Relaxed structures from a DFT study of interstitial H in amorphous InGaZnO4 of low density (5.24 g/cm³)

They can include metastable forms and reference structures, such as a clean host or a free molecule. Learned potentials proposed many of the starting structures, and made any amorphous part.

A periodic cell (24 Ga, 1 H, 24 In, 96 O and 24 Zn atoms, charge +1), relaxed in r2SCAN:
169
Lattice="13.4954 0 0 0 13.4954 0 0 0 13.4954" pbc="T T T"
O 6.754 3.105 0.002
O 9.713 1.583 0.135
Zn 11.691 1.721 0.062
Ga 5.432 4.347 0.102
O 9.861 9.607 0.106
O 4.687 11.045 0.168
O 4.509 0.965 0.332
In 8.929 13.163 0.264
Ga 5.973 7.65 0.367
O 1.979 12.603 0.419
O 13.03 0.288 0.627
O 12.763 10.363 0.572
Ga 0.707 5.952 0.722
O 2.495 6.352 0.695
O 1.99 9.588 0.718
Zn 8.42 2.779 0.829
O 0.722 4.122 1.02
O 5.866 5.895 0.958
O 10.678 12.33 0.99
Zn 2.332 3.045 1.113
Ga 11.042 10.553 1.086
In 5.837 12.443 1.147
Zn 8.885 8.277 1.211
Zn 3.035 11.102 1.233
O 4.063 3.838 1.36
Zn 0.349 9.119 1.55
O 4.621 8.088 1.602
Zn 1.116 0.144 1.849
O 7.861 12.364 1.834
O 13.398 7.132 1.86
O 11.818 2.115 2.063
In 4.026 6.004 2.059
O 10.292 7.563 2.304
In 11.686 0.009 2.358
In 4.524 1.885 2.421
Zn 13.111 3.482 2.403
O 2.226 1.617 2.568
Zn 11.653 6.361 2.647
O 8.779 3.188 2.651
O 5.13 13.479 2.848
O 8.46 9.334 2.939
O 6.067 10.819 2.891
O 11.498 4.498 2.974
O 11.198 10.304 2.966
O 5.992 3.169 3.134
Zn 4.835 9.303 3.063
Ga 7.902 11.057 3.13
Ga 10.458 2.711 3.242
O 13.355 12.587 3.184
O 3.401 10.808 3.267
O 10.132 0.784 3.489
O 0.405 9.566 3.516
Ga 10.125 8.881 3.566
Ga 12.761 10.953 3.834
Zn 0.557 7.514 3.883
Ga 7.569 2.828 3.986
O 3.909 5.548 3.988
O 0.34 3.475 4.233
In 4.9 11.989 4.241
O 2.342 7.882 4.254
Zn 2.175 9.829 4.426
O 12.541 6.553 4.534
O 8.922 11.777 4.498
In 1.863 2.235 4.589
Ga 8.95 0.113 4.71
O 3.914 2.489 4.728
In 5.153 4.191 4.87
O 5.108 8.473 4.87
O 7.649 1.332 5.048
In 12.131 4.407 5.023
O 10.498 3.087 5.071
O 10.357 8.424 5.304
O 7.173 3.998 5.427
In 3.718 7.008 5.507
O 6.332 11.066 5.622
O 12.262 11.137 5.589
Zn 10.411 11.603 5.881
Ga 6.223 9.283 6.033
O 4.372 12.925 6.039
O 2.091 1.015 6.267
Zn 4.24 1.35 6.261
O 2.128 10.616 6.274
In 11.898 7.293 6.386
O 9.893 13.473 6.355
Zn 10.484 1.858 6.592
O 4.719 5.434 6.553
O 7.597 8.335 6.824
Ga 9.345 8.81 6.793
Zn 2.535 12.537 6.813
O 12.04 5.241 6.933
O 13.493 8.484 6.903
O 12.279 2.256 7.101
In 7.332 2.94 7.167
In 0.088 10.652 7.156
O 2.956 7.739 7.326
O 9.663 10.524 7.335
In 5.733 11.883 7.443
O 5.431 2.07 7.581
In 0.572 1.311 7.698
O 1.032 3.463 7.774
O 5.495 9.627 7.791
Ga 12.737 3.874 7.922
O 10.515 7.839 7.864
In 3.4 9.736 7.875
O 0.846 12.619 7.879
O 8.955 2.029 8.014
Ga 1.263 7.796 8.032
Zn 8.816 13.47 8.023
Ga 5.126 5.296 8.325
O 3.778 11.807 8.396
O 6.97 13.093 8.467
O 6.83 4.518 8.614
Zn 6.779 8.053 8.625
O 12.379 10.914 8.837
Ga 10.564 10.804 8.935
Zn 1.877 4.648 8.98
O 0.801 6.345 9.022
O 1.591 9.429 8.967
O 3.79 4.47 9.259
O 5.453 6.855 9.293
O 9.983 12.507 9.253
In 5.671 1.126 9.402
O 13.392 1.062 9.649
O 8.385 7.184 9.588
O 12.205 3.808 9.675
Ga 10.144 7.797 9.661
Ga 7.822 5.425 9.914
In 0.114 12.45 9.917
Zn 8.907 2.394 10.046
O 9.951 9.553 10.226
Ga 3.668 12.08 10.247
O 9.211 4.305 10.266
Zn 10.911 5.012 10.334
Ga 12.182 2.118 10.497
O 11.471 6.818 10.519
O 10.48 1.434 10.67
O 7.245 1.612 10.651
O 5.223 12.965 10.681
Ga 1.805 9.699 10.818
O 3.582 10.305 10.831
O 2.286 13.145 10.765
O 1.742 4.121 10.912
In 0.094 6.737 10.918
Ga 10.454 13.094 10.923
O 4.347 2.031 11.013
Ga 3.555 3.7 10.96
Zn 5.174 6.451 11.155
O 6.883 10.431 11.247
Zn 7.056 12.378 11.2
O 0.658 10.976 11.322
O 12.151 12.735 11.481
O 7.036 5.786 11.592
O 1.592 8.048 11.604
O 9.098 12.188 11.845
H 7.558 6.493 12.011
In 8.731 9.962 11.955
O 4.505 4.826 12.069
Zn 5.174 10.075 12.05
O 12.56 2.75 12.192
O 4.851 8.013 12.349
In 5.985 1.544 12.365
Ga 0.662 3.647 12.363
In 2.876 0.559 12.532
O 0.01 5.537 12.546
O 1.921 2.342 12.895
In 13.483 12.007 13.041
O 6.933 13.304 13.001
In 2.983 8.139 13.288
O 7.598 8.181 13.332

A periodic cell (24 Ga, 1 H, 24 In, 96 O and 24 Zn atoms, charge +1), relaxed in HSE06:
169
Lattice="13.4954 0 0 0 13.4954 0 0 0 13.4954" pbc="T T T"
O 9.706 1.585 0.14
Zn 11.691 1.743 0.058
Ga 5.417 4.339 0.088
O 9.866 9.598 0.098
O 4.706 11.052 0.189
O 4.488 1.006 0.303
In 8.938 13.173 0.271
Ga 5.973 7.63 0.38
O 1.962 12.598 0.427
O 12.756 10.37 0.547
O 13.014 0.283 0.621
Ga 0.721 5.943 0.716
O 2.503 6.358 0.715
O 2.011 9.576 0.733
Zn 8.416 2.801 0.822
O 0.714 4.13 1.037
O 5.856 5.875 0.956
O 10.667 12.32 1.012
Zn 2.317 3.047 1.121
Ga 11.042 10.548 1.084
Zn 8.891 8.254 1.201
Zn 3.042 11.103 1.232
In 5.872 12.415 1.162
O 4.053 3.836 1.347
Zn 0.347 9.135 1.532
O 4.64 8.071 1.621
O 13.402 7.131 1.837
O 7.883 12.337 1.82
Zn 1.105 0.14 1.854
O 11.808 2.117 2.058
In 4.039 5.992 2.057
In 11.684 0.017 2.346
O 10.278 7.531 2.308
In 4.516 1.87 2.383
Zn 13.107 3.475 2.416
O 2.233 1.616 2.586
Zn 11.666 6.357 2.631
O 8.762 3.164 2.659
O 5.102 13.464 2.809
O 8.469 9.32 2.93
O 6.086 10.829 2.905
O 11.495 4.497 2.972
O 11.21 10.26 2.952
O 5.956 3.142 3.138
Zn 4.856 9.305 3.07
Ga 7.921 11.039 3.124
Ga 10.449 2.708 3.244
O 13.33 12.581 3.175
O 3.424 10.808 3.285
O 10.158 0.78 3.499
O 0.412 9.576 3.501
Ga 10.122 8.852 3.561
Ga 12.753 10.945 3.824
Zn 0.559 7.522 3.858
Ga 7.534 2.775 3.973
O 3.94 5.57 3.984
O 0.335 3.458 4.248
In 4.909 12.006 4.235
O 2.332 7.88 4.288
Zn 2.18 9.829 4.423
O 12.549 6.557 4.533
O 8.945 11.756 4.48
In 1.868 2.24 4.6
Ga 8.953 0.09 4.681
O 3.893 2.522 4.78
In 5.147 4.194 4.865
O 5.12 8.473 4.879
O 7.603 1.245 4.951
In 12.132 4.417 5.004
O 10.519 3.09 5.065
O 10.355 8.399 5.3
O 7.151 3.935 5.425
In 3.73 7.019 5.505
O 6.313 11.079 5.623
O 12.267 11.133 5.579
Zn 10.413 11.606 5.883
Ga 6.218 9.3 6.038
O 4.355 12.933 6.027
O 2.059 1.017 6.268
Zn 4.246 1.36 6.279
O 2.104 10.619 6.283
O 9.872 13.474 6.341
In 11.908 7.287 6.383
O 4.747 5.46 6.542
Zn 10.473 1.856 6.578
O 7.598 8.368 6.832
Ga 9.356 8.792 6.79
Zn 2.516 12.544 6.809
O 12.053 5.234 6.911
O 13.472 8.485 6.952
O 12.261 2.231 7.13
In 0.074 10.657 7.149
In 7.307 2.996 7.217
O 2.946 7.752 7.313
O 9.697 10.499 7.329
In 5.702 11.891 7.428
O 5.441 2.074 7.607
In 0.559 1.311 7.702
O 1.008 3.458 7.784
O 5.469 9.648 7.776
Ga 12.716 3.86 7.91
O 10.517 7.811 7.858
In 3.385 9.745 7.858
O 0.827 12.622 7.882
O 8.925 2.045 8.003
Ga 1.269 7.802 8.05
Zn 8.797 13.475 8.007
Ga 5.12 5.338 8.318
O 3.768 11.806 8.399
O 6.948 13.095 8.42
O 6.829 4.566 8.624
Zn 6.791 8.058 8.623
O 12.379 10.925 8.829
Ga 10.567 10.809 8.93
Zn 1.853 4.64 8.994
O 1.62 9.422 8.99
O 0.816 6.367 9.065
O 3.785 4.504 9.234
O 5.45 6.884 9.294
O 9.955 12.496 9.254
In 5.702 1.109 9.404
O 8.403 7.191 9.583
O 13.394 1.056 9.652
O 12.182 3.802 9.659
Ga 10.158 7.799 9.655
Ga 7.834 5.446 9.933
In 0.105 12.45 9.908
Zn 8.913 2.4 10.051
O 9.969 9.554 10.222
Ga 3.68 12.09 10.25
O 9.207 4.315 10.288
Zn 10.919 5.006 10.369
Ga 12.185 2.118 10.485
O 11.472 6.825 10.538
O 10.489 1.43 10.658
O 7.263 1.584 10.658
O 5.246 12.957 10.666
Ga 1.818 9.721 10.832
O 2.317 13.162 10.784
Ga 3.598 3.702 10.914
O 1.777 4.047 10.902
In 0.085 6.783 10.937
O 3.587 10.33 10.864
Ga 10.451 13.096 10.911
O 4.4 2.05 10.98
Zn 5.176 6.472 11.157
Zn 7.053 12.378 11.244
O 6.911 10.432 11.296
O 0.676 11.009 11.317
O 12.143 12.719 11.464
O 7.041 5.826 11.592
O 1.571 8.083 11.634
In 8.771 9.989 11.946
O 9.111 12.2 11.863
O 4.513 4.827 12.049
H 7.547 6.535 12.022
Zn 5.183 10.072 12.068
O 12.556 2.766 12.175
Ga 0.677 3.628 12.342
In 5.985 1.543 12.358
O 4.84 8.014 12.373
O 0.07 5.531 12.521
In 2.852 0.553 12.556
O 1.867 2.302 12.935
In 13.468 12.017 13.031
O 6.932 13.322 13.031
In 2.982 8.13 13.302
O 7.596 8.136 13.34
O 6.745 3.107 13.479

A periodic cell (24 Ga, 1 H, 24 In, 96 O and 24 Zn atoms, charge -1), relaxed in r2SCAN:
169
Lattice="13.4954 0 0 0 13.4954 0 0 0 13.4954" pbc="T T T"
O 9.992 9.56 0.031
Zn 11.854 1.683 0.141
O 4.633 11.233 0.177
O 9.912 1.572 0.27
Ga 6 7.808 0.282
O 4.464 1.078 0.375
O 1.976 12.571 0.393
In 8.944 13.254 0.39
O 5.981 5.981 0.638
O 2.579 6.26 0.583
O 12.814 10.366 0.616
O 13.005 0.169 0.677
Ga 0.777 5.924 0.689
O 2.016 9.55 0.677
Zn 8.641 2.87 0.802
O 0.657 4.096 0.964
Ga 11.079 10.521 1.097
In 5.818 12.607 1.119
Zn 2.236 2.903 1.155
Zn 8.939 8.309 1.16
Zn 3.025 11.079 1.25
O 10.598 12.26 1.158
O 4.627 8.055 1.508
Zn 0.396 9.083 1.55
In 4.226 5.737 1.824
O 13.447 7.081 1.848
Zn 1.095 0.004 1.89
O 7.801 12.418 1.884
O 3.59 3.78 2.069
O 11.962 2.053 2.204
O 10.238 7.479 2.305
In 11.698 13.446 2.424
In 4.437 1.89 2.507
Zn 13.174 3.512 2.464
Zn 11.673 6.342 2.615
O 2.094 1.451 2.657
O 8.851 3.16 2.67
O 8.483 9.358 2.893
O 6.052 10.77 2.863
O 5.055 13.476 2.868
O 6.05 3.094 3.049
O 11.517 4.479 2.981
Zn 4.837 9.229 3.003
O 11.252 10.168 2.961
Ga 7.872 11.062 3.131
O 3.37 10.737 3.247
O 13.347 12.486 3.239
Ga 10.521 2.672 3.277
O 10.147 0.77 3.53
O 0.437 9.479 3.52
Ga 10.102 8.824 3.554
O 4.626 5.928 3.809
Zn 0.571 7.433 3.889
Ga 12.774 10.843 3.855
Ga 7.592 2.793 3.96
In 4.868 11.932 4.197
O 0.405 3.603 4.292
O 2.342 7.767 4.297
Zn 2.201 9.727 4.44
O 12.5 6.555 4.528
O 8.981 11.76 4.465
In 1.843 2.237 4.581
Ga 8.96 0.086 4.739
O 3.905 2.496 4.735
In 5.166 4.201 4.733
O 5.038 8.651 4.904
O 7.664 1.314 5.069
O 10.517 3.083 5.101
In 12.125 4.421 5.053
O 10.324 8.397 5.3
O 7.15 3.932 5.405
In 3.846 6.994 5.462
O 12.248 11.037 5.604
O 6.409 11.202 5.556
Zn 10.438 11.61 5.886
Ga 6.237 9.425 6.002
O 4.279 12.916 5.963
O 2.062 10.621 6.236
O 2.041 1.049 6.29
Zn 4.18 1.346 6.262
In 11.889 7.318 6.387
O 9.916 13.471 6.382
O 4.524 5.249 6.494
Zn 10.468 1.879 6.647
O 7.603 8.442 6.772
Ga 9.359 8.882 6.788
Zn 2.456 12.55 6.776
O 0.022 8.45 6.894
O 12.039 5.277 6.962
O 12.276 2.322 7.114
In 7.262 2.793 7.11
In 0.068 10.61 7.194
O 2.974 7.757 7.253
O 9.622 10.598 7.347
In 5.666 11.974 7.384
O 5.35 2.007 7.605
In 0.542 1.338 7.732
O 5.434 9.825 7.673
In 3.376 9.761 7.785
O 1.024 3.475 7.902
O 10.608 8.034 7.882
O 0.771 12.629 7.867
O 8.929 2.004 8.035
Ga 12.739 3.925 7.978
Ga 1.308 7.752 7.998
Zn 8.818 13.434 8.052
Ga 5.107 5.236 8.249
O 3.672 11.865 8.344
O 6.934 13.181 8.361
O 6.791 4.397 8.522
Zn 6.943 8.152 8.601
O 12.33 10.91 8.849
O 5.445 6.919 8.852
O 1.588 9.41 8.927
O 0.843 6.32 9.025
Ga 10.514 10.784 8.973
Zn 1.943 4.631 9.084
O 8.549 6.925 9.331
O 9.93 12.48 9.343
In 5.576 1.056 9.439
O 3.852 4.465 9.363
O 13.322 1.072 9.659
O 12.14 3.842 9.709
Ga 10.14 7.778 9.65
Ga 7.77 5.324 9.814
In 0.086 12.448 9.92
Zn 8.803 2.318 10.09
H 6.727 8.811 10.13
O 9.854 9.527 10.243
Ga 3.584 12.078 10.19
O 9.108 4.215 10.387
Zn 10.78 4.998 10.366
Ga 12.133 2.145 10.52
O 11.46 6.78 10.498
O 5.163 12.862 10.645
O 10.443 1.44 10.679
O 7.159 1.471 10.723
Zn 5.745 7.474 10.691
Ga 1.794 9.668 10.785
O 3.545 10.313 10.804
O 2.18 13.086 10.78
O 4.199 1.843 10.945
In 0.076 6.73 10.901
Ga 3.636 3.625 11.019
O 1.841 4.124 11.038
Ga 10.459 13.113 10.99
O 6.732 5.855 11.261
O 0.586 10.893 11.279
Zn 7.063 12.749 11.386
O 12.166 12.74 11.507
O 1.598 8.021 11.579
O 6.883 10.832 11.586
In 8.685 10.06 12.021
O 9.134 12.303 11.992
Zn 5.128 10.306 12.053
O 12.551 2.756 12.209
O 4.882 8.213 12.277
Ga 0.667 3.63 12.409
O 4.755 3.935 12.43
In 2.908 0.543 12.498
In 5.883 1.938 12.496
O 0.005 5.547 12.531
Ga 6.306 4.869 12.727
O 1.789 2.207 12.967
In 0.041 11.959 13.014
O 6.956 0.203 13.168
O 7.294 3.392 13.153
In 3.025 8.094 13.257
O 7.605 8.441 13.339

A periodic cell (24 Ga, 1 H, 24 In, 96 O and 24 Zn atoms, charge -1), relaxed in HSE06:
169
Lattice="13.4954 0 0 0 13.4954 0 0 0 13.4954" pbc="T T T"
O 9.992 9.555 0.023
Zn 11.839 1.697 0.126
O 4.643 11.259 0.194
O 9.896 1.556 0.274
Ga 6.003 7.787 0.291
O 4.475 1.074 0.359
O 1.956 12.575 0.398
In 8.939 13.241 0.363
O 5.962 5.961 0.637
O 2.584 6.267 0.61
O 12.802 10.378 0.591
O 12.977 0.167 0.665
Ga 0.787 5.916 0.686
O 2.038 9.54 0.696
Zn 8.647 2.873 0.814
O 0.658 4.095 0.964
Ga 11.074 10.52 1.09
In 5.813 12.644 1.107
Zn 2.221 2.888 1.167
Zn 8.944 8.296 1.153
Zn 3.029 11.088 1.25
O 10.57 12.248 1.177
O 4.649 8.046 1.525
Zn 0.392 9.103 1.531
In 4.231 5.721 1.83
O 13.45 7.083 1.83
O 7.787 12.42 1.849
Zn 1.069 0.008 1.889
O 3.625 3.757 2.008
O 11.946 2.061 2.187
O 10.221 7.458 2.316
In 11.675 13.459 2.401
In 4.454 1.905 2.51
Zn 13.173 3.502 2.466
Zn 11.679 6.347 2.605
O 2.08 1.454 2.669
O 8.857 3.174 2.684
O 8.498 9.373 2.871
O 11.257 10.141 2.946
O 6.063 10.782 2.887
O 5.052 13.491 2.86
O 11.531 4.486 2.98
Zn 4.859 9.236 3.014
O 6.046 3.107 3.083
Ga 7.879 11.073 3.103
O 13.306 12.495 3.224
Ga 10.527 2.682 3.284
O 3.39 10.751 3.264
O 10.164 0.783 3.54
Ga 10.095 8.812 3.549
O 0.438 9.502 3.502
O 4.555 5.892 3.817
Ga 12.759 10.849 3.841
Zn 0.572 7.454 3.859
Ga 7.597 2.812 3.971
In 4.882 11.952 4.193
O 0.408 3.586 4.295
O 2.329 7.784 4.327
Zn 2.198 9.743 4.434
O 8.967 11.777 4.446
O 12.51 6.567 4.53
In 1.847 2.231 4.587
Ga 8.96 0.098 4.727
O 3.896 2.516 4.742
In 5.167 4.209 4.756
O 5.065 8.612 4.903
O 7.672 1.323 5.047
In 12.145 4.439 5.034
O 10.554 3.097 5.1
O 10.321 8.384 5.294
O 7.148 3.938 5.422
In 3.833 7 5.464
O 12.242 11.044 5.589
O 6.38 11.199 5.57
Zn 10.422 11.612 5.877
Ga 6.223 9.424 6.011
O 4.273 12.921 5.96
O 2.035 10.625 6.247
O 2.028 1.058 6.293
Zn 4.188 1.353 6.262
In 11.896 7.314 6.384
O 9.904 13.472 6.37
O 4.541 5.276 6.498
Zn 10.469 1.879 6.637
O 7.6 8.462 6.783
Ga 9.362 8.857 6.785
Zn 2.447 12.553 6.778
O 12.071 5.272 6.941
O 13.49 8.459 6.943
O 12.274 2.294 7.136
In 7.26 2.831 7.135
O 2.953 7.768 7.245
In 0.046 10.623 7.18
O 9.656 10.567 7.338
In 5.641 11.967 7.384
O 5.371 2.006 7.607
In 0.541 1.338 7.74
O 5.398 9.829 7.662
In 3.353 9.765 7.777
O 1.01 3.468 7.915
O 10.594 7.984 7.87
O 0.758 12.634 7.869
O 8.917 2.013 8.024
Ga 12.726 3.908 7.967
Ga 1.304 7.763 8.02
Zn 8.804 13.437 8.037
Ga 5.104 5.251 8.258
O 3.66 11.859 8.344
O 6.921 13.168 8.333
O 6.795 4.425 8.53
Zn 6.943 8.133 8.606
O 12.333 10.915 8.842
O 5.436 6.922 8.878
O 1.612 9.402 8.955
Ga 10.519 10.784 8.967
Zn 1.926 4.63 9.099
O 0.855 6.344 9.067
O 3.846 4.455 9.342
O 9.921 12.472 9.331
In 5.602 1.049 9.429
O 8.555 6.927 9.354
Ga 10.15 7.773 9.649
O 13.335 1.064 9.663
O 12.115 3.825 9.689
Ga 7.777 5.33 9.835
In 0.089 12.447 9.915
Zn 8.819 2.33 10.089
H 6.734 8.816 10.142
O 9.866 9.522 10.236
Ga 3.597 12.081 10.191
O 9.116 4.227 10.401
Zn 10.798 4.998 10.393
Ga 12.139 2.138 10.51
O 11.469 6.791 10.517
O 5.196 12.843 10.597
O 10.453 1.428 10.675
O 7.156 1.509 10.705
Zn 5.75 7.471 10.715
Ga 1.806 9.682 10.805
O 3.546 10.333 10.837
O 2.207 13.089 10.797
O 4.214 1.82 10.927
In 0.075 6.766 10.923
Ga 3.654 3.598 10.986
O 1.861 4.083 11.037
Ga 10.458 13.102 10.972
O 6.745 5.853 11.282
O 0.601 10.918 11.278
Zn 7.05 12.708 11.39
O 12.163 12.726 11.487
O 1.582 8.049 11.616
O 6.896 10.797 11.613
In 8.697 10.038 12.014
O 9.142 12.289 11.981
Zn 5.129 10.301 12.082
O 12.556 2.763 12.194
O 4.873 8.208 12.301
Ga 0.681 3.616 12.402
O 4.779 3.915 12.383
In 2.903 0.544 12.511
In 5.889 1.933 12.472
O 0.043 5.545 12.519
Ga 6.308 4.853 12.731
O 1.775 2.186 12.979
In 0.03 11.972 13.003
O 6.955 0.198 13.14
O 7.281 3.378 13.178
In 3.031 8.086 13.281
O 7.608 8.404 13.336

A periodic cell (24 Ga, 24 In, 96 O and 24 Zn atoms), relaxed in r2SCAN:
168
Lattice="13.4954 0 0 0 13.4954 0 0 0 13.4954" pbc="T T T"
O 9.982 9.518 0.022
Zn 11.83 1.664 0.126
O 9.883 1.519 0.239
O 4.683 11.158 0.185
Ga 5.992 7.759 0.315
In 8.908 13.205 0.3
O 4.504 1.016 0.373
O 1.986 12.566 0.388
O 2.554 6.245 0.611
O 12.795 10.343 0.585
O 12.995 0.153 0.66
Ga 0.746 5.914 0.692
O 5.959 5.944 0.692
O 2.001 9.574 0.716
Zn 8.666 2.824 0.856
O 0.646 4.08 0.948
Ga 11.066 10.507 1.072
O 10.566 12.243 1.104
In 5.776 12.643 1.091
Zn 2.222 2.877 1.172
Zn 8.928 8.285 1.174
Zn 3.037 11.095 1.253
O 4.614 8.055 1.521
Zn 0.367 9.089 1.563
O 7.765 12.403 1.812
In 4.189 5.714 1.858
O 13.432 7.083 1.851
Zn 1.081 13.492 1.885
O 3.573 3.757 2.086
O 11.939 2.043 2.171
O 10.244 7.475 2.31
In 11.658 13.432 2.387
In 4.454 1.896 2.529
Zn 13.179 3.474 2.458
Zn 11.663 6.323 2.631
O 2.11 1.421 2.665
O 8.869 3.18 2.702
O 8.501 9.371 2.879
O 11.25 10.191 2.942
O 6.063 10.766 2.933
O 5.084 13.485 2.884
O 11.543 4.462 2.992
Zn 4.822 9.253 3.005
O 6.053 3.119 3.073
Ga 7.884 11.077 3.095
O 13.321 12.499 3.215
Ga 10.538 2.673 3.296
O 3.38 10.773 3.251
O 10.147 0.773 3.532
Ga 10.122 8.835 3.54
O 0.428 9.494 3.529
O 4.601 5.923 3.836
Zn 0.557 7.443 3.878
Ga 12.765 10.862 3.852
Ga 7.599 2.818 3.979
In 4.884 11.956 4.229
O 0.429 3.565 4.276
O 2.328 7.784 4.279
Zn 2.205 9.746 4.427
O 12.511 6.54 4.537
O 8.961 11.782 4.45
In 1.861 2.198 4.593
Ga 8.954 0.108 4.744
O 3.92 2.501 4.759
In 5.17 4.209 4.766
O 4.976 8.689 4.932
O 7.667 1.338 5.082
O 10.554 3.08 5.117
In 12.173 4.404 5.059
O 10.383 8.418 5.282
O 7.162 3.971 5.419
In 3.805 7.003 5.456
O 12.252 11.063 5.603
O 6.407 11.207 5.623
Zn 10.426 11.611 5.875
Ga 6.24 9.425 5.976
O 4.326 12.926 6.017
O 2.079 1.034 6.315
Zn 4.221 1.357 6.288
O 2.103 10.599 6.25
In 11.895 7.289 6.397
O 9.914 13.475 6.382
O 4.539 5.297 6.527
Zn 10.512 1.873 6.649
O 7.612 8.382 6.648
Ga 9.364 8.844 6.74
Zn 2.501 12.529 6.797
O 13.488 8.452 6.949
O 12.106 5.256 6.97
O 12.329 2.3 7.111
In 7.291 2.875 7.144
In 0.089 10.618 7.174
O 2.963 7.725 7.274
O 9.646 10.543 7.326
In 5.71 11.949 7.45
O 5.383 2.07 7.623
O 5.536 9.715 7.749
In 0.586 1.319 7.761
O 10.469 7.838 7.846
In 3.425 9.712 7.795
O 0.816 12.607 7.884
O 8.955 2.051 8.035
O 1.07 3.459 7.964
Ga 12.78 3.897 7.987
Ga 1.296 7.757 8.034
Zn 8.823 13.49 8.046
Ga 5.087 5.264 8.273
Zn 6.86 8.041 8.413
O 3.731 11.787 8.357
O 6.961 13.178 8.433
O 6.816 4.561 8.49
O 12.344 10.894 8.831
O 1.629 9.402 8.949
Ga 10.527 10.8 8.945
O 5.374 6.998 8.957
O 0.833 6.336 9.079
Zn 1.935 4.652 9.153
O 9.95 12.496 9.291
In 5.605 1.091 9.449
O 3.871 4.592 9.481
O 8.316 7.162 9.527
Ga 10.075 7.796 9.643
O 13.314 1.037 9.669
O 12.134 3.803 9.702
Ga 7.74 5.402 9.878
In 0.075 12.419 9.92
Zn 8.828 2.408 10.084
O 9.873 9.547 10.212
Ga 3.614 12.047 10.202
O 9.132 4.334 10.343
Zn 10.848 5.016 10.355
Ga 12.118 2.11 10.523
O 11.418 6.827 10.493
O 5.205 12.848 10.62
O 10.41 1.43 10.685
O 7.084 1.834 10.656
Zn 5.319 7.081 10.807
Ga 1.808 9.664 10.805
O 3.566 10.289 10.834
O 2.208 13.054 10.77
O 4.16 1.813 10.939
In 0.041 6.783 10.937
Ga 10.424 13.088 10.962
Ga 3.625 3.595 11.072
O 1.84 4.106 11.077
O 6.637 5.754 11.324
O 6.862 10.498 11.301
O 0.588 10.884 11.285
Zn 6.992 12.444 11.341
O 12.123 12.701 11.496
O 1.603 8.026 11.615
O 9.063 12.207 11.905
In 8.696 9.968 11.998
Zn 5.135 10.212 12.073
O 12.536 2.739 12.205
O 4.84 8.116 12.296
Ga 0.65 3.611 12.428
In 2.902 0.537 12.491
In 5.902 1.885 12.463
O 4.721 3.874 12.503
O 13.468 5.551 12.531
Ga 6.281 4.776 12.83
O 6.928 0.065 12.996
O 1.779 2.182 12.984
In 0.031 11.949 13.01
O 7.269 3.316 13.259
In 2.989 8.095 13.332
O 7.58 8.418 13.362
